Relaxed crystal structures

TmAl3 (Pm-3m), relaxed in r2SCAN:
{"group": "Pm-3m", "cell": {"a": 4.192}, "sites": [["Tm", "1a", 0, 0, 0], ["Al", "3c", 0, 0.5, 0.5]]}

MgAlGe (P4/nmm), relaxed in r2SCAN:
{"group": "P4/nmm", "origin": 2, "cell": {"a": 4.023, "c": 6.848}, "sites": [["Al", "2a", 0.75, 0.25, 0], ["Ge", "2c", 0.25, 0.25, 0.2519], ["Mg", "2c", 0.25, 0.25, 0.6531]]}

MgAlGe (P4/nmm), relaxed in r2SCAN:
{"group": "P4/nmm", "origin": 2, "cell": {"a": 4.171, "c": 6.455}, "sites": [["Mg", "2a", 0.75, 0.25, 0], ["Ge", "2c", 0.25, 0.25, 0.2784], ["Al", "2c", 0.25, 0.25, 0.6659]]}

MgAlGe (P4/nmm), relaxed in PBEsol:
{"group": "P4/nmm", "origin": 2, "cell": {"a": 4.06, "c": 6.822}, "sites": [["Al", "2a", 0.75, 0.25, 0], ["Ge", "2c", 0.25, 0.25, 0.2494], ["Mg", "2c", 0.25, 0.25, 0.6509]]}

Li3RhAl2 (P-3m1), relaxed in r2SCAN:
{"group": "P-3m1", "cell": {"a": 4.24, "c": 5.574}, "sites": [["Rh", "1a", 0, 0, 0], ["Al", "2d", "1/3", "2/3", 0.1339], ["Li", "2d", "1/3", "2/3", 0.6716], ["Li", "1b", 0, 0, 0.5]]}

Li3RhAl2 (Amm2), relaxed in r2SCAN:
{"group": "Amm2", "cell": {"a": 4.299, "b": 4.364, "c": 9.008}, "sites": [["Rh", "2a", 0, 0, 0], ["Al", "2b", 0.5, 0, 0.14], ["Al", "2a", 0, 0, 0.3333], ["Li", "2b", 0.5, 0, 0.4833], ["Li", "2a", 0, 0, 0.6599], ["Li", "2b", 0.5, 0, 0.8331]]}

Li3RhAl2 (P4/mmm), relaxed in r2SCAN:
{"group": "P4/mmm", "cell": {"a": 2.995, "c": 10.66}, "sites": [["Rh", "1a", 0, 0, 0], ["Al", "2h", 0.5, 0.5, 0.1374], ["Li", "2g", 0, 0, 0.3069], ["Li", "1d", 0.5, 0.5, 0.5]]}

LiTi2Al3 (Cmmm), relaxed in r2SCAN:
{"group": "Cmmm", "cell": {"a": 3.985, "b": 12.201, "c": 3.896}, "sites": [["Li", "2a", 0, 0, 0], ["Ti", "4i", 0, 0.3354, 0], ["Al", "4j", 0, 0.1686, 0.5], ["Al", "2c", 0.5, 0, 0.5]]}

LiTi2Al3 (Cmmm), relaxed in PBEsol:
{"group": "Cmmm", "cell": {"a": 3.996, "b": 12.247, "c": 3.799}, "sites": [["Li", "2a", 0, 0, 0], ["Ti", "4i", 0, 0.3351, 0], ["Al", "4j", 0, 0.1686, 0.5], ["Al", "2c", 0.5, 0, 0.5]]}

Li3RhAl2 (P3m1), relaxed in r2SCAN:
{"group": "P3m1", "cell": {"a": 4.294, "c": 5.2}, "sites": [["Rh", "1a", 0, 0, 0], ["Al", "1b", "1/3", "2/3", 0.1587], ["Li", "1c", "2/3", "1/3", 0.2859], ["Al", "1a", 0, 0, 0.493], ["Li", "1b", "1/3", "2/3", 0.688], ["Li", "1c", "2/3", "1/3", 0.8131]]}

Li3IrAl2 (P-3m1), relaxed in r2SCAN:
{"group": "P-3m1", "cell": {"a": 4.234, "c": 5.576}, "sites": [["Ir", "1a", 0, 0, 0], ["Al", "2d", "1/3", "2/3", 0.1349], ["Li", "2d", "1/3", "2/3", 0.6766], ["Li", "1b", 0, 0, 0.5]]}
